Relaxed structures from a DFT study of interstitial C next to interstitial O in SiC (P63mc); 4H polytype

They can include metastable forms, forms that only their symmetry keeps from distorting, and reference structures, such as a clean host or a free molecule. Many lattices were held, and may come from another functional. Learned potentials proposed many of the starting structures, and made any amorphous part.

A supercell with the defect (81 C, 1 O and 80 Si atoms, charge -1, net moment 1 μB), relaxed in HSE06:
162
Lattice="-6.1558 10.6622 0 7.6948 -2.6655 -10.0772 -12.3116 -5.3311 0" pbc="T T T"
Si -4.605 -7.798 -10.073
Si -6.16 -0.012 -10.075
Si -1.621 2.573 -10.052
Si 1.543 2.614 -10.067
Si -7.629 -2.742 -10.044
Si -9.089 -0.218 -9.938
Si -0.155 5.103 -9.938
C -6.146 -5.336 -8.182
C -3.076 -5.329 -8.196
C -7.667 -2.687 -8.151
C -4.617 -2.67 -8.188
C -1.538 -2.664 -8.2
C 1.544 -2.668 -8.202
C 4.627 -2.671 -8.201
C -6.156 -0.008 -8.177
C -3.092 -0.007 -8.194
C -0.002 0.004 -8.208
C 3.089 -0.003 -8.2
C -1.578 2.645 -8.166
C -10.768 2.663 -8.193
C -7.701 2.663 -8.19
C -4.63 2.659 -8.183
C 1.545 2.656 -8.18
C -6.16 5.328 -8.196
C -3.087 5.319 -8.194
C -9.203 -0.026 -8.104
C -0.035 5.3 -8.106
Si -3.081 -3.557 -7.569
Si 0.001 -3.556 -7.57
Si -4.617 -0.898 -7.551
Si -1.544 -0.882 -7.581
Si 1.542 -0.883 -7.585
Si 4.622 -0.895 -7.561
Si -9.228 1.773 -7.553
Si -6.165 1.772 -7.552
Si -0.012 1.785 -7.575
Si 3.086 1.768 -7.551
Si -7.698 4.443 -7.559
Si -4.627 4.439 -7.555
Si -3.07 7.098 -7.577
Si -0.004 7.103 -7.558
Si -4.61 -6.218 -7.546
Si -6.141 -3.569 -7.533
Si -7.666 -0.914 -7.506
Si -3.1 1.761 -7.54
Si -1.579 4.419 -7.511
Si 1.537 4.423 -7.532
C -7.696 -6.22 -5.664
C -9.233 -3.551 -5.656
C -3.093 -3.56 -5.692
C -4.617 -0.892 -5.655
C -1.543 -0.866 -5.704
C 1.539 -0.866 -5.707
C -12.309 1.78 -5.663
C -9.236 1.78 -5.659
C -6.162 1.776 -5.656
C -3.092 1.775 -5.65
C -0.007 1.818 -5.703
C -10.769 4.443 -5.656
C -7.699 4.445 -5.668
C -4.624 4.445 -5.664
C -6.157 7.115 -5.685
C -3.063 7.102 -5.699
C -6.151 -3.561 -5.643
C -10.773 -0.883 -5.647
C -7.683 -0.897 -5.627
C -1.563 4.445 -5.636
Si -1.563 -2.65 -5.098
Si -0.001 0.048 -5.112
Si -4.592 8.012 -5.102
Si -6.154 -5.336 -5.03
Si -7.69 -2.674 -5.023
Si -4.611 -2.67 -5.029
Si -9.231 0.004 -5.032
Si -6.148 0.002 -5.023
Si -3.075 0 -5.035
Si 3.073 0.001 -5.042
Si -10.773 2.668 -5.034
Si -7.698 2.674 -5.034
Si -4.623 2.673 -5.03
Si -1.548 2.673 -5.036
Si 1.535 2.674 -5.042
Si -9.227 5.34 -5.022
Si -6.16 5.339 -5.034
Si -3.095 5.345 -5.016
Si -0.009 5.334 -5.035
Si -1.542 7.996 -5.04
C -1.615 -2.611 -3.27
C 0.001 0.095 -3.28
C -4.542 8.051 -3.274
C -10.77 -2.641 -3.156
C -1.546 2.689 -3.154
C -6.159 5.314 -3.165
C -9.232 -5.315 -3.148
C -7.695 -2.664 -3.138
C -4.623 -2.664 -3.14
C -12.316 0.012 -3.148
C -9.231 0.01 -3.147
C -6.151 0.004 -3.14
C -3.079 0.014 -3.143
C -13.846 2.67 -3.147
C -10.772 2.67 -3.148
C -7.698 2.669 -3.147
C -4.617 2.671 -3.143
C -12.314 5.33 -3.144
C -9.217 5.351 -3.14
C -3.104 5.361 -3.136
Si -6.153 8.945 -2.73
Si -10.782 -4.422 -2.548
Si -7.696 -4.441 -2.517
Si -12.314 -1.764 -2.526
Si -9.232 -1.765 -2.523
Si -6.153 -1.777 -2.518
Si -3.07 -1.771 -2.536
Si -13.869 0.891 -2.519
Si -10.775 0.894 -2.522
Si -7.691 0.896 -2.521
Si -4.608 0.898 -2.517
Si -1.525 0.909 -2.545
Si -15.397 3.563 -2.539
Si -12.313 3.553 -2.521
Si -9.233 3.572 -2.522
Si -6.155 3.565 -2.527
Si -3.081 3.584 -2.521
Si -10.762 6.213 -2.52
Si -7.634 6.297 -2.462
Si -4.681 6.3 -2.463
O -6.162 7.308 -1.712
C -6.135 9.397 -0.967
C -10.737 -4.354 -0.638
C -12.306 -1.767 -0.625
C -9.213 -1.751 -0.629
C -6.153 -1.788 -0.625
C -13.835 0.88 -0.616
C -10.773 0.873 -0.626
C -7.684 0.883 -0.628
C -4.6 0.866 -0.624
C -1.557 0.953 -0.637
C -15.421 3.526 -0.613
C -12.324 3.545 -0.622
C -9.268 3.494 -0.625
C -6.151 3.519 -0.628
C -3.059 3.525 -0.623
C -7.814 6.048 -0.561
C -4.505 6.063 -0.561
C -13.867 6.207 -0.622
C -10.8 6.198 -0.62
C -9.206 8.848 -0.614
C -6.162 8.065 -0.516
Si -7.698 -2.673 -0.006
Si -13.851 -2.648 -0.002
Si -10.748 -2.618 -0.008
Si -12.306 -0.002 -0.003
Si -9.222 0.009 -0.008
Si -6.148 -0.009 -0.01
Si -3.048 -0.015 -0.012
Si -10.795 2.636 -0.006
Si -4.603 2.647 -0.011
Si -7.699 2.654 -0.015
Si -15.417 5.324 -0.007
Si -12.334 5.321 0.001
Si -10.78 7.976 -0.006
